Relaxed structures from a DFT study of the Σ13 (431)[-111] symmetric tilt grain boundary in CsCl-type IrAl

They can include metastable forms and reference structures, such as a clean host or a free molecule. Learned potentials proposed many of the starting structures, and made any amorphous part.

One form of the boundary (46 Al and 46 Ir atoms), relaxed in r2SCAN:
92
Lattice="5.1851 0 0 -1.7284 8.8129 0 0 0 27.7689" pbc="T T T"
Ir 0.862 6.49 0.185
Al 3.456 6.495 0.21
Ir 4.34 0.051 0.711
Al 1.733 0.05 0.758
Ir 0.88 2.463 1.331
Al 3.473 2.461 1.358
Al -0.026 4.782 2.048
Ir 2.56 4.812 1.997
Ir -0.868 7.151 2.522
Al 1.699 7.156 2.544
Ir 2.654 0.739 2.969
Al 0.074 0.759 3.021
Ir 4.29 3.022 3.714
Al 1.66 3.119 3.882
Ir 0.785 5.482 4.398
Al 3.358 5.403 4.483
Ir 2.577 7.968 4.706
Al -0.032 8.114 4.873
Al -0.105 1.394 5.582
Ir 2.513 1.581 5.583
Al -0.17 4.117 6.49
Ir -0.925 6.569 6.564
Al 1.65 6.601 6.552
Ir 2.428 4.245 6.972
Ir 0.794 2.066 7.746
Al 3.461 2.007 7.754
Al 0.019 8.532 7.875
Ir 2.596 8.391 8.181
Ir 0.796 6.037 8.836
Al 3.37 5.973 8.778
Al 1.701 3.713 9.369
Ir 4.285 3.692 9.433
Al -0.028 1.267 9.962
Ir 2.566 1.273 9.998
Ir -0.883 7.724 10.549
Al 1.71 7.734 10.482
Al -0.028 5.368 11.153
Ir 2.565 5.363 11.168
Ir 0.849 2.987 11.742
Al 3.438 2.982 11.71
Al 1.712 0.609 12.3
Ir 4.302 0.615 12.306
Ir 0.854 7.05 12.888
Al 3.445 7.06 12.882
Ir -0.872 4.672 13.501
Al 1.711 4.67 13.508
Al 0.001 2.318 14.095
Ir 2.595 2.323 14.07
Ir -0.883 8.762 14.596
Al 1.724 8.763 14.643
Al -0.016 6.352 15.242
Ir 2.576 6.35 15.215
Ir 0.896 4.001 15.881
Al 3.483 4.03 15.932
Al 1.757 1.657 16.428
Ir 4.325 1.662 16.406
Ir 0.802 8.074 16.854
Al 3.383 8.053 16.905
Ir -0.833 5.791 17.598
Al 1.797 5.694 17.767
Ir 2.672 3.331 18.282
Al 0.099 3.41 18.368
Ir 0.88 0.845 18.59
Al 3.489 0.699 18.757
Ir 0.943 7.232 19.467
Al 3.561 7.419 19.467
Al 1.807 2.211 20.436
Ir 4.381 2.244 20.449
Al 3.626 4.696 20.374
Ir 1.029 4.568 20.857
Ir 2.663 6.747 21.631
Al -0.005 6.806 21.639
Al 3.437 0.281 21.76
Ir 0.861 0.422 22.065
Al 0.087 2.84 22.663
Ir 2.66 2.776 22.721
Ir -0.829 5.121 23.317
Al 1.756 5.1 23.254
Al 3.485 7.546 23.847
Ir 0.89 7.54 23.883
Al 1.747 1.079 24.366
Ir 4.339 1.089 24.434
Al 3.485 3.445 25.037
Ir 0.891 3.45 25.053
Al 0.018 5.831 25.595
Ir 2.608 5.826 25.626
Ir -0.845 8.198 26.191
Al 1.745 8.204 26.184
Al 0.012 1.752 26.767
Ir 2.602 1.763 26.772
Al 1.746 4.143 27.392
Ir 4.328 4.141 27.385

One form of the boundary (42 Al and 42 Ir atoms), relaxed in r2SCAN:
84
Lattice="5.1851 0 0 -1.7284 8.8129 0 0 0 25.5231" pbc="T T T"
Ir 3.42 5.249 0.001
Ir -0.039 7.627 0.578
Al 2.554 7.632 0.577
Al 0.837 1.191 1.205
Ir 3.42 1.2 1.163
Ir -0.013 3.55 1.714
Al 2.564 3.556 1.757
Ir 1.687 5.938 2.336
Al -0.899 5.941 2.362
Al 0.775 8.263 2.915
Ir 3.377 8.296 2.877
Ir 1.702 1.863 3.509
Al 4.288 1.887 3.584
Ir 3.409 4.253 4.025
Al 0.837 4.286 4.103
Ir -0.065 6.577 4.713
Al 2.532 6.418 4.976
Ir 3.397 0.032 5.152
Al 0.757 0.104 5.161
Ir -0.035 2.755 5.844
Al 2.512 3.163 6.079
Al 4.293 0.919 7.203
Ir 1.734 0.971 7.199
Al 0.819 7.244 7.206
Ir 3.418 7.295 7.274
Al -0.859 4.8 7.591
Ir 1.726 4.849 8.021
Al 2.683 2.624 8.741
Ir 0.065 2.592 8.765
Al 0.835 0.118 9.295
Ir 3.455 0.114 9.33
Ir -0.024 6.596 9.73
Al 2.596 6.56 9.665
Al 0.905 4.286 10.386
Ir 3.499 4.266 10.435
Ir 1.762 1.858 11.047
Al 4.351 1.868 11.004
Al 0.854 8.265 11.591
Ir 3.461 8.281 11.605
Al -0.831 5.945 12.139
Ir 1.747 5.938 12.133
Ir 0.037 3.564 12.762
Al 2.625 3.568 12.758
Al 0.902 1.181 13.339
Ir 3.496 1.185 13.339
Ir 0.037 7.613 13.925
Al 2.62 7.622 13.967
Al 0.892 5.257 14.518
Ir 3.47 5.263 14.475
Ir 1.77 2.875 15.098
Al 4.356 2.872 15.124
Ir 0.08 0.517 15.638
Al 2.682 0.55 15.676
Al -0.831 6.926 16.346
Ir 1.755 6.95 16.27
Ir 0.048 4.56 16.787
Al 2.62 4.527 16.864
Ir 3.521 2.236 17.474
Al 0.925 2.395 17.738
Al 2.699 8.709 17.923
Ir 0.06 8.781 17.913
Ir 3.492 6.058 18.605
Al 0.944 5.649 18.841
Ir 0.039 1.518 20.036
Al 2.638 1.568 19.968
Ir 1.722 7.842 19.961
Al -0.837 7.894 19.964
Al 4.316 4.012 20.352
Ir 1.731 3.964 20.783
Al 0.773 6.188 21.503
Ir 3.392 6.221 21.527
Ir 0.002 8.699 22.091
Al 2.622 8.695 22.057
Al 0.861 2.253 22.427
Ir 3.48 2.217 22.491
Al 2.551 4.527 23.148
Ir -0.043 4.547 23.197
Al -0.895 6.945 23.765
Ir 1.695 6.955 23.808
Ir -0.004 0.532 24.366
Al 2.602 0.548 24.353
Ir 1.71 2.875 24.894
Al 4.288 2.868 24.901
Al 0.832 5.245 25.519

One form of the boundary (42 Al and 42 Ir atoms), relaxed in r2SCAN:
84
Lattice="5.1851 0 0 -1.7284 8.8129 0 0 0 25.579" pbc="T T T"
Ir 1.785 0.038 0.587
Al 4.383 0.033 0.579
Al 0.926 2.408 1.195
Ir 3.51 2.416 1.183
Ir 0.058 4.758 1.742
Al 2.651 4.772 1.797
Al -0.814 7.128 2.314
Ir 1.796 7.139 2.277
Ir 0.06 0.725 2.914
Al 2.65 0.714 2.938
Al 4.321 3.031 3.612
Ir 1.736 3.088 3.551
Al 0.933 5.51 4.133
Ir 3.498 5.458 4.091
Ir 0.089 7.81 4.53
Al 2.719 7.755 4.631
Ir 3.42 1.208 5.259
Al 0.795 1.504 5.519
Ir -0.026 3.973 5.83
Al 2.596 3.786 5.886
Ir -0.125 8.402 7.016
Al 2.506 8.514 7.092
Al 0.789 6.013 7.228
Ir 3.365 6.026 7.4
Al 4.224 3.654 8.127
Ir 1.634 3.714 8.179
Al 2.53 1.396 8.484
Ir -0.073 1.344 8.768
Al -0.977 7.726 9.255
Ir 1.626 7.748 9.298
Al 2.515 5.412 9.779
Ir -0.099 5.416 9.879
Al 0.786 3.031 10.454
Ir 3.367 3.026 10.462
Ir 1.684 0.637 11.045
Al 4.254 0.645 11.007
Al 0.785 7.085 11.622
Ir 3.376 7.088 11.634
Ir 1.656 4.723 12.204
Al 4.246 4.718 12.187
Ir -0.071 2.348 12.771
Al 2.528 2.348 12.777
Al -0.926 8.78 13.369
Ir 1.672 8.775 13.377
Ir -0.053 6.397 13.973
Al 2.531 6.405 13.984
Ir 3.399 4.055 14.531
Al 0.806 4.041 14.586
Ir 1.661 1.674 15.066
Al 4.271 1.685 15.103
Al 0.806 8.099 15.728
Ir 3.396 8.088 15.704
Ir 1.721 5.725 16.34
Al -0.865 5.782 16.402
Al 2.523 3.303 16.923
Ir -0.041 3.355 16.881
Ir 3.367 1.002 17.319
Al 0.738 1.058 17.421
Ir 0.037 7.605 18.048
Al 2.661 7.309 18.308
Ir 3.482 4.84 18.62
Al 0.86 5.027 18.676
Ir 3.581 0.411 19.805
Al 0.95 0.299 19.882
Al 2.667 2.8 20.017
Ir 0.092 2.787 20.189
Al -0.768 5.159 20.916
Ir 1.823 5.099 20.969
Al 0.927 7.417 21.274
Ir 3.529 7.469 21.558
Al 4.434 1.087 22.045
Ir 1.83 1.064 22.088
Al 0.942 3.401 22.569
Ir 3.556 3.397 22.669
Al 2.67 5.782 23.244
Ir 0.09 5.787 23.252
Al -0.798 8.168 23.796
Ir 1.773 8.176 23.834
Ir 0.08 1.725 24.424
Al 2.672 1.728 24.412
Al -0.79 4.095 24.976
Ir 1.801 4.09 24.994
Al 0.929 6.465 25.567
Ir 3.527 6.464 25.561

One form of the boundary (86 Al and 86 Ir atoms), relaxed in r2SCAN:
172
Lattice="10.3701 0 0 -1.7284 8.8129 0 0 0 26.1759" pbc="T T T"
Ir 2.594 1.519 0.497
Al 5.199 1.543 0.505
Ir 7.8 1.543 0.51
Al 0 1.529 0.578
Al 1.689 3.858 1.118
Ir 4.289 3.912 1.075
Al 6.924 3.919 1.077
Ir 9.49 3.896 1.109
Ir 0.867 6.266 1.669
Al 3.462 6.271 1.72
Ir 6.058 6.261 1.679
Al 8.629 6.279 1.783
Al -0.058 8.632 2.242
Ir 2.609 8.65 2.175
Ir 7.746 8.65 2.257
Al 5.24 8.678 2.302
Ir 6.087 2.244 2.789
Ir 0.841 2.192 2.885
Al 3.506 2.248 2.905
Al 8.646 2.014 3.296
Ir 2.543 4.522 3.408
Al 5.133 4.522 3.417
Ir 7.745 4.479 3.42
Al -0.093 4.509 3.459
Ir -0.885 7.023 4.03
Al 1.749 7.032 4.042
Ir 4.352 6.987 3.974
Ir 2.623 0.542 4.388
Al 5.346 0.568 4.372
Al 6.852 7.638 4.423
Al 1.645 2.844 5.487
Al 6.849 2.843 5.492
Ir 0.839 5.313 5.593
Al 3.423 5.254 5.58
Ir 6.027 5.35 5.552
Al 8.586 5.327 5.568
Ir 9.435 2.857 5.684
Ir 4.238 2.722 5.769
Al -0.058 0.452 6.273
Ir 7.673 0.496 6.469
Ir 2.507 0.534 6.815
Al 5.089 0.502 6.824
Al 1.728 7.026 7.136
Al 6.919 7.035 7.143
Ir -0.865 6.995 7.194
Ir 4.302 6.973 7.184
Al -0.076 4.511 7.733
Al 5.12 4.521 7.703
Ir 2.546 4.546 7.784
Ir 7.73 4.552 7.761
Al 8.62 2.176 8.11
Ir 0.804 2.209 8.316
Al 3.435 2.248 8.299
Ir 6.026 2.244 8.323
Al 5.184 8.671 8.877
Ir 7.753 8.664 8.899
Al -0.063 8.629 8.998
Ir 2.559 8.635 9.037
Ir 0.845 6.255 9.537
Al 3.443 6.262 9.47
Ir 6.035 6.27 9.51
Al 8.622 6.275 9.46
Al 1.683 3.87 10.086
Ir 4.294 3.901 10.1
Al 6.893 3.906 10.093
Ir 9.463 3.898 10.082
Al -0.027 1.539 10.635
Ir 7.761 1.538 10.63
Ir 2.567 1.527 10.7
Al 5.179 1.544 10.671
Al 6.897 7.979 11.238
Al 1.694 7.946 11.316
Ir -0.897 7.962 11.284
Ir 4.316 7.96 11.26
Ir 2.586 5.577 11.843
Al 5.183 5.596 11.84
Ir 7.772 5.606 11.847
Al -0.02 5.581 11.85
Ir 0.841 3.209 12.429
Ir 6.049 3.224 12.424
Al 8.636 3.235 12.446
Al 3.44 3.207 12.46
Ir 4.304 0.848 13.007
Al 6.913 0.861 12.985
Ir 9.484 0.861 12.981
Al 1.705 0.842 13.054
Ir 0.842 7.27 13.598
Al 3.443 7.27 13.593
Ir 6.048 7.294 13.585
Al 8.642 7.284 13.666
Ir -0.849 4.917 14.197
Al 1.718 4.894 14.165
Ir 4.353 4.901 14.163
Al 6.953 4.955 14.206
Al 5.18 2.542 14.808
Ir 7.774 2.547 14.757
Ir 2.584 2.552 14.766
Al 0.013 2.534 14.871
Ir 0.896 0.163 15.345
Ir 6.033 0.163 15.263
Al 8.7 0.181 15.33
Al 3.401 0.135 15.39
Ir 2.555 6.569 15.877
Al 5.136 6.565 15.993
Ir 7.801 6.62 15.973
Al -0.004 6.799 16.384
Ir 0.896 4.334 16.508
Al 3.508 4.291 16.505
Ir 6.099 4.291 16.496
Al 8.734 4.304 16.547
Ir 4.29 1.826 17.062
Al 6.892 1.781 17.13
Ir 9.527 1.79 17.118
Al 1.79 1.175 17.511
Al 3.296 8.245 17.46
Ir 6.019 8.271 17.476
Ir 2.615 3.463 18.64
Al 1.793 5.97 18.58
Al 6.997 5.969 18.575
Al 0.056 3.486 18.656
Ir 7.803 3.5 18.681
Al 5.219 3.559 18.668
Ir -0.794 5.956 18.772
Ir 4.404 6.091 18.857
Al 8.699 8.36 19.361
Ir 0.969 8.317 19.557
Al 3.553 8.311 19.912
Ir 6.135 8.279 19.903
Al 1.722 1.778 20.23
Al 6.914 1.786 20.224
Ir 4.339 1.84 20.272
Ir 9.507 1.818 20.282
Ir 0.912 4.261 20.849
Al 3.522 4.292 20.791
Al 8.718 4.301 20.821
Ir 6.096 4.267 20.872
Al 0.022 6.637 21.198
Ir 2.616 6.569 21.411
Al 5.207 6.565 21.386
Ir 7.838 6.604 21.404
Ir 0.889 0.149 21.987
Al 3.458 0.142 21.965
Ir 6.083 0.178 22.125
Al 8.704 0.184 22.086
Al 0.02 2.538 22.548
Ir 2.607 2.543 22.598
Al 5.199 2.551 22.558
Ir 7.796 2.557 22.625
Ir -0.821 4.915 23.17
Al 1.749 4.907 23.181
Ir 4.347 4.912 23.188
Al 6.959 4.943 23.174
Ir 0.881 7.275 23.718
Al 8.669 7.274 23.723
Al 3.463 7.269 23.759
Ir 6.074 7.286 23.788
Al 1.744 0.834 24.326
Ir 4.326 0.853 24.348
Al 6.948 0.867 24.404
Ir 9.539 0.851 24.372
Ir 0.87 3.207 24.935
Al 3.459 3.217 24.928
Ir 6.056 3.236 24.931
Al 8.662 3.232 24.938
Al 0.006 5.578 25.534
Ir 2.593 5.589 25.512
Al 5.201 5.606 25.547
Ir 7.801 5.604 25.517
Ir -0.842 7.952 26.069
Al 1.729 7.952 26.073
Ir 4.338 7.965 26.095
Al 6.937 7.971 26.142

The cleaved cell (46 Al and 46 Ir atoms), relaxed in r2SCAN:
92
Lattice="5.1851 0 0 -1.7284 8.8129 0 0 0 40.7689" pbc="T T F"
Al 5.122 0.207 7.052
Ir 2.535 0.179 7.18
Al 1.644 6.661 7.455
Ir -0.946 6.69 7.705
Al -0.014 4.346 8.023
Ir 2.56 4.422 8.261
Al 3.438 2.06 8.532
Ir 0.821 2.012 8.729
Al -0.054 8.413 9.359
Ir 2.546 8.445 9.422
Al 3.412 6.059 9.933
Ir 0.824 6.069 9.993
Al 1.714 3.681 10.465
Ir 4.317 3.676 10.537
Al -0.003 1.336 11.038
Ir 2.583 1.324 11.111
Ir -0.894 7.76 11.718
Al 1.699 7.756 11.693
Al -0.023 5.372 12.268
Ir 2.58 5.372 12.296
Al 3.454 3.008 12.842
Ir 0.863 3.013 12.869
Ir 4.314 0.65 13.436
Al 1.728 0.653 13.423
Ir 0.85 7.072 14.028
Al 3.438 7.074 14.037
Ir -0.865 4.695 14.634
Al 1.717 4.691 14.638
Al 0.01 2.346 15.226
Ir 2.605 2.348 15.203
Ir -0.878 8.789 15.726
Al 1.73 8.79 15.772
Al -0.015 6.373 16.382
Ir 2.577 6.372 16.352
Ir 0.9 4.023 17.013
Al 3.487 4.053 17.065
Ir 4.329 1.684 17.537
Al 1.762 1.684 17.564
Ir 0.804 8.101 17.983
Al 3.385 8.079 18.038
Ir -0.832 5.815 18.727
Al 1.799 5.718 18.903
Ir 2.675 3.356 19.415
Al 0.1 3.441 19.506
Ir 0.878 0.869 19.724
Al 3.487 0.723 19.893
Ir 0.938 7.256 20.594
Al 3.558 7.438 20.597
Al 3.619 4.716 21.533
Al 1.804 2.242 21.566
Ir 4.38 2.271 21.581
Ir 1.025 4.602 21.989
Al -0.007 6.847 22.772
Ir 2.658 6.785 22.763
Al 3.435 0.322 22.909
Ir 0.856 0.457 23.199
Ir 2.656 2.811 23.847
Al 0.082 2.873 23.793
Al 1.749 5.136 24.384
Ir -0.833 5.155 24.438
Ir 0.886 7.579 25.016
Al 3.481 7.584 24.985
Al 1.743 1.118 25.504
Ir 4.334 1.124 25.565
Ir 0.885 3.482 26.171
Al 3.473 3.479 26.163
Al 0.007 5.867 26.719
Ir 2.6 5.866 26.74
Ir -0.851 8.249 27.327
Al 1.745 8.257 27.336
Al 0.002 1.789 27.913
Ir 2.596 1.795 27.907
Al 1.723 4.162 28.509
Ir 4.322 4.166 28.484
Ir 0.85 6.552 29.049
Al 3.443 6.548 29.072
Al 1.737 0.125 29.728
Ir 4.323 0.113 29.657
Ir 0.867 2.464 30.235
Al 3.451 2.468 30.299
Al -0.032 4.85 30.836
Ir 2.563 4.861 30.781
Ir -0.899 7.235 31.347
Al 1.687 7.207 31.405
Ir 2.557 0.801 32.043
Al -0.012 0.848 32.227
Ir 4.298 3.212 32.507
Al 1.724 3.135 32.739
Ir 0.796 5.482 33.063
Al 3.386 5.453 33.311
Ir 2.542 7.781 33.589
Al -0.054 7.812 33.717
